Relaxed structures: Pnma LaFeO3(100) on Pnma NaMgF3(001)

1 cell of LaFeO3(100) on 1 of NaMgF3(001), with [001] along [100]; the film is strained by −1.7% and −3.4% in the plane and +2.3% along its normal. The learned potential PET-MAD placed the film on the substrate, for up to three pairs of terminations. DFT then relaxed up to 6 Å on each side of the interface, with the rest of the substrate held and the rest of the film rigid, and the same atoms of each slab alone.

The interface (42 F, 14 Fe, 14 La, 14 Mg, 14 Na and 42 O atoms), relaxed in r2SCAN+rVV10:
140
Lattice="5.4421 0 0 0 7.5526 0 0 0 51.2" pbc="T T F"
F 1.721 0.077 6.876
F 1.722 3.705 6.879
F 5.167 5.665 7.203
Na 2.756 5.667 7.381
Na 2.773 1.891 7.648
F 5.143 1.89 7.796
Mg 0.093 3.841 7.829
Mg 0.093 7.49 7.828
F 3.807 4.049 8.786
F 3.809 7.284 8.787
F 0.989 4.088 9.498
F 0.989 7.242 9.498
F 2.502 1.889 9.902
Mg 2.701 0.003 10.417
Mg 2.701 3.776 10.417
Na 5.118 5.665 10.419
Na 0.245 1.887 10.493
F 2.881 5.666 10.905
F 4.317 0.378 11.495
F 4.317 3.399 11.494
F 1.62 0.381 12.04
F 1.62 3.396 12.04
F 0.173 5.664 12.579
Na 3.017 1.888 13.015
Mg 0 0 13.088
Mg 0 3.776 13.088
Na 2.425 5.664 13.163
F 5.269 1.888 13.598
F 3.822 4.157 14.137
F 3.822 7.172 14.137
F 1.101 4.157 14.675
F 1.101 7.172 14.675
F 2.548 1.888 15.214
Na 5.146 5.664 15.649
Mg 2.721 0 15.723
Mg 2.721 3.776 15.723
Na 0.296 1.888 15.797
F 2.894 5.664 16.232
F 4.341 0.381 16.771
F 4.341 3.396 16.771
F 1.62 0.381 17.309
F 1.62 3.396 17.309
F 0.173 5.664 17.848
Na 3.017 1.888 18.283
Mg 0 0 18.357
Mg 0 3.776 18.357
Na 2.425 5.664 18.431
F 5.269 1.888 18.866
F 3.817 4.166 19.405
F 3.817 7.162 19.405
F 1.101 4.144 19.958
F 1.1 7.184 19.958
F 2.599 1.887 20.502
Mg 2.732 -0.001 21.002
Mg 2.732 3.775 21.001
Na 5.167 5.663 20.984
Na 0.275 1.886 21.057
F 2.828 5.663 21.543
F 4.41 0.222 22.004
F 4.409 3.549 22.004
F 1.638 0.411 22.599
F 1.639 3.362 22.598
F 0.258 5.661 23.399
Mg 0.016 0.048 23.631
Mg 0.016 3.721 23.631
Na 2.507 5.659 23.766
Na 2.711 1.887 23.927
F 4.976 1.885 24.016
F 3.879 4.209 24.794
F 3.878 7.112 24.794
O 1.012 0.075 25.375
O 1.012 3.693 25.374
O 3.046 1.884 26.269
La 5.377 5.66 26.366
Fe 2.577 0.04 26.5
Fe 2.577 3.727 26.5
La 5.408 1.884 26.633
O 2.388 5.66 26.663
O 4.203 3.974 27.69
O 4.203 7.346 27.69
O 1.5 0.311 28.114
O 1.5 3.456 28.113
La 2.716 5.66 29.109
Fe 5.382 0.007 29.309
O 5.008 1.884 29.289
Fe 5.383 3.761 29.309
O 0.322 5.66 29.305
La 2.643 1.884 29.538
O 3.859 4.071 30.549
O 3.858 7.249 30.549
O 1.127 0.245 30.936
O 1.13 3.522 30.935
La 5.363 5.66 31.957
O 3.052 1.884 32.063
Fe 2.676 3.772 32.155
O 2.301 5.661 32.247
Fe 2.677 7.549 32.154
La 5.432 1.884 32.351
O 4.222 4.023 33.374
O 4.224 7.297 33.374
O 1.503 0.247 33.771
O 1.5 3.521 33.769
La 2.71 5.66 34.792
O 5.021 1.884 34.898
Fe 5.397 3.772 34.99
Fe 5.396 7.548 34.988
O 0.33 5.66 35.081
La 2.642 1.884 35.185
O 3.85 4.023 36.208
O 3.849 7.297 36.209
O 1.127 0.245 36.605
O 1.13 3.522 36.604
La 5.363 5.66 37.627
O 3.052 1.884 37.732
Fe 2.676 3.772 37.824
Fe 2.677 7.549 37.824
O 2.301 5.661 37.917
La 5.432 1.884 38.02
O 4.222 4.023 39.043
O 4.224 7.297 39.043
O 1.488 0.286 39.387
O 1.486 3.481 39.385
La 2.711 5.66 40.427
Fe 5.432 3.79 40.628
O 0.319 5.66 40.629
Fe 5.432 7.532 40.627
O 5.097 1.884 40.683
La 2.617 1.884 40.846
O 3.872 4.009 41.774
O 3.873 7.309 41.775
O 1.231 0.157 42.223
O 1.232 3.611 42.224
La 5.417 5.661 43.309
Fe 2.879 3.841 43.405
Fe 2.879 7.48 43.406
O 2.724 1.883 43.506
La 5.367 1.885 43.523
O 2.334 5.661 43.697
O 4.489 3.828 44.411
O 4.49 7.492 44.411

The strained slab of Pnma LaFeO3(100) alone (14 Fe, 14 La and 42 O atoms), relaxed in r2SCAN+rVV10:
70
Lattice="5.4421 0 0 0 7.5526 0 0 0 32" pbc="T T F"
O 0.844 0.056 6.558
O 0.843 3.713 6.557
O 3.023 1.885 7.22
O 2.649 5.661 7.422
La 5.397 5.661 7.397
Fe 2.494 0.066 7.502
Fe 2.494 3.703 7.502
La 5.367 1.885 7.674
O 4.161 3.945 8.734
O 4.16 7.376 8.734
O 1.522 0.261 9.164
O 1.523 3.507 9.164
La 2.756 5.66 10.092
Fe 5.389 0.004 10.334
O 5.042 1.884 10.336
Fe 5.389 3.764 10.334
O 0.33 5.66 10.298
La 2.664 1.884 10.559
O 3.876 4.084 11.569
O 3.875 7.236 11.569
O 1.145 0.245 11.946
O 1.148 3.522 11.945
La 5.381 5.659 12.968
O 3.069 1.883 13.073
Fe 2.694 3.771 13.165
Fe 2.695 7.548 13.165
O 2.318 5.66 13.258
La 0.007 1.883 13.362
O 4.24 4.023 14.384
O 4.242 7.296 14.384
O 1.52 0.246 14.781
O 1.518 3.52 14.779
La 2.728 5.659 15.802
O 5.039 1.883 15.908
Fe 5.415 3.771 16
Fe 5.414 7.547 15.999
O 0.348 5.659 16.091
La 2.659 1.883 16.196
O 3.868 4.022 17.218
O 3.867 7.297 17.219
O 1.145 0.245 17.615
O 1.148 3.522 17.614
La 5.381 5.659 18.637
O 3.069 1.883 18.742
Fe 2.694 3.771 18.834
Fe 2.695 7.548 18.834
O 2.318 5.66 18.927
La 0.007 1.883 19.031
O 4.24 4.023 20.053
O 4.242 7.296 20.054
O 1.506 0.285 20.397
O 1.504 3.48 20.396
La 2.729 5.66 21.437
Fe 0.008 3.789 21.638
O 0.336 5.659 21.64
Fe 0.008 7.531 21.637
O 5.115 1.883 21.693
La 2.634 1.883 21.856
O 3.889 4.008 22.785
O 3.89 7.308 22.786
O 1.249 0.156 23.233
O 1.25 3.61 23.234
La 5.435 5.661 24.319
Fe 2.897 3.84 24.415
Fe 2.897 7.48 24.416
O 2.742 1.882 24.516
La 5.385 1.885 24.533
O 2.352 5.66 24.708
O 4.507 3.827 25.421
O 4.507 7.491 25.421

The interface (42 F, 14 Fe, 14 La, 14 Mg, 14 Na and 42 O atoms), relaxed in r2SCAN+rVV10:
140
Lattice="5.4421 0 0 0 7.5526 0 0 0 51.2" pbc="T T F"
F 1.721 0.077 6.848
F 1.722 3.705 6.85
F 5.167 5.665 7.174
Na 2.756 5.667 7.353
Na 2.773 1.891 7.619
F 5.143 1.89 7.768
Mg 0.093 3.841 7.8
Mg 0.093 7.49 7.8
F 3.807 4.049 8.757
F 3.809 7.284 8.759
F 0.989 4.088 9.47
F 0.989 7.242 9.469
F 2.502 1.889 9.873
Mg 2.701 0.003 10.389
Mg 2.701 3.776 10.388
Na 5.118 5.665 10.391
Na 0.245 1.887 10.465
F 2.881 5.666 10.876
F 4.317 0.378 11.466
F 4.317 3.399 11.465
F 1.62 0.381 12.012
F 1.62 3.396 12.012
F 0.173 5.664 12.551
Na 3.017 1.888 12.986
Mg 0 0 13.06
Mg 0 3.776 13.06
Na 2.425 5.664 13.134
F 5.269 1.888 13.569
F 3.822 4.157 14.108
F 3.822 7.172 14.108
F 1.101 4.157 14.646
F 1.101 7.172 14.646
F 2.548 1.888 15.185
Na 5.146 5.664 15.62
Mg 2.721 0 15.694
Mg 2.721 3.776 15.694
Na 0.296 1.888 15.769
F 2.894 5.664 16.203
F 4.341 0.381 16.743
F 4.341 3.396 16.743
F 1.62 0.381 17.28
F 1.62 3.396 17.28
F 0.173 5.664 17.82
Mg 0 0 18.329
Na 3.017 1.888 18.255
Mg 0 3.776 18.329
Na 2.425 5.664 18.403
F 5.269 1.888 18.838
F 3.828 4.172 19.386
F 3.823 7.171 19.395
F 1.111 4.158 19.922
F 1.089 7.163 19.919
F 2.546 1.894 20.451
Na 5.141 5.64 20.889
Mg 2.703 0.003 20.967
Mg 2.737 3.776 20.977
Na 0.277 1.872 21.05
F 2.884 5.672 21.515
F 4.386 3.435 22.002
F 4.272 0.388 22.072
F 1.571 0.389 22.514
F 1.68 3.441 22.591
F 0.072 5.664 23.137
Mg 0.039 3.792 23.595
Mg 5.413 7.534 23.579
Na 2.862 1.853 23.751
Na 2.537 5.609 23.768
F 5.398 1.895 23.996
F 3.808 3.94 24.727
F 1.308 7.154 25.024
O 4.187 7.433 25.154
O 0.957 4.034 25.36
O 2.389 1.873 26.279
La 5.404 1.826 26.449
Fe 2.773 7.526 26.429
Fe 2.522 3.805 26.452
La 5.305 5.662 26.597
O 2.893 5.644 26.776
O 4.185 3.457 27.61
O 4.011 0.34 27.863
O 1.256 7.445 27.866
O 1.45 3.897 28.107
La 2.631 1.901 29.115
O 4.974 5.664 29.14
Fe 5.308 0.003 29.307
Fe 5.313 3.777 29.285
O 0.234 1.893 29.401
La 2.558 5.694 29.382
O 3.781 0.275 30.546
O 3.755 3.539 30.476
O 1.049 4.04 30.889
O 1.052 7.317 30.888
La 5.285 1.902 31.911
O 2.973 5.678 32.017
Fe 2.598 0.014 32.108
Fe 2.599 3.791 32.108
O 2.222 1.903 32.201
La 5.354 5.679 32.305
O 4.144 0.266 33.327
O 4.146 3.539 33.328
O 1.425 4.042 33.725
O 1.422 7.316 33.722
La 2.632 1.902 34.746
Fe 5.319 0.014 34.944
Fe 5.318 3.79 34.942
O 4.943 5.679 34.851
O 0.252 1.902 35.035
La 2.563 5.679 35.139
O 3.772 0.265 36.162
O 3.771 3.54 36.162
O 1.049 4.04 36.559
O 1.052 7.317 36.558
La 5.285 1.902 37.58
O 2.973 5.678 37.686
Fe 2.598 0.014 37.777
Fe 2.599 3.791 37.777
O 2.222 1.903 37.87
La 5.354 5.679 37.974
O 4.144 0.266 38.996
O 4.146 3.539 38.997
O 1.377 7.288 39.246
O 1.432 4.062 39.368
La 2.645 1.854 40.471
Fe 5.353 0.055 40.559
O 0.245 1.939 40.628
Fe 5.346 3.789 40.554
O 5.041 5.69 40.572
La 2.597 5.695 40.7
O 3.783 3.624 41.689
O 1.35 7.412 41.809
O 4.013 0.224 42.007
O 1.152 4.01 42.279
La 5.319 1.965 43.304
Fe 2.814 3.805 43.34
Fe 2.298 0.062 43.415
La 5.255 5.763 43.365
O 2.458 1.928 43.504
O 2.798 5.793 43.484
O 0.681 0.029 44.431
O 4.399 3.783 44.361

The strained slab of Pnma LaFeO3(100) alone (14 Fe, 14 La and 42 O atoms), relaxed in r2SCAN+rVV10:
70
Lattice="5.4421 0 0 0 7.5526 0 0 0 32" pbc="T T F"
O 4.554 0.004 6.485
O 0.765 3.795 6.556
O 2.777 5.635 7.348
O 2.435 1.814 7.436
Fe 2.892 7.518 7.442
La 5.405 1.823 7.55
Fe 2.412 3.787 7.517
La 5.321 5.617 7.619
O 4.1 3.561 8.661
O 1.224 7.334 8.888
O 3.884 0.153 9.054
O 1.46 3.992 9.199
La 2.637 1.901 10.176
O 0.227 1.889 10.338
O 4.961 5.65 10.302
Fe 5.312 3.791 10.353
Fe 5.319 7.529 10.357
La 2.574 5.727 10.469
O 3.778 3.499 11.549
O 3.824 0.32 11.648
O 1.065 4.04 11.948
O 1.069 7.317 11.947
La 5.301 1.902 12.97
O 2.99 5.678 13.075
Fe 2.614 0.014 13.167
Fe 2.615 3.791 13.166
O 2.239 1.903 13.26
La 5.37 5.678 13.364
O 4.16 0.265 14.386
O 4.162 3.539 14.386
O 1.441 4.041 14.783
O 1.438 7.315 14.781
La 2.648 1.902 15.804
O 4.96 5.678 15.91
Fe 5.335 0.014 16.002
Fe 5.335 3.79 16
O 0.269 1.902 16.093
La 2.58 5.678 16.198
O 3.788 0.265 17.22
O 3.787 3.539 17.221
O 1.065 4.04 17.617
O 1.069 7.317 17.616
La 5.301 1.902 18.639
O 2.99 5.678 18.744
Fe 2.614 0.014 18.836
Fe 2.615 3.791 18.836
O 2.239 1.903 18.929
La 5.37 5.678 19.033
O 4.16 0.265 20.055
O 4.162 3.539 20.055
O 1.393 7.288 20.305
O 1.448 4.062 20.427
La 2.661 1.854 21.529
Fe 5.369 0.055 21.618
Fe 5.362 3.789 21.613
O 5.058 5.69 21.631
O 0.262 1.939 21.687
La 2.613 5.694 21.758
O 3.799 3.624 22.747
O 1.367 7.411 22.867
O 4.029 0.223 23.066
O 1.168 4.009 23.338
La 5.335 1.965 24.362
Fe 2.83 3.805 24.398
La 5.271 5.763 24.424
Fe 2.314 0.062 24.473
O 2.814 5.793 24.542
O 2.474 1.927 24.562
O 4.415 3.782 25.419
O 0.697 0.028 25.489
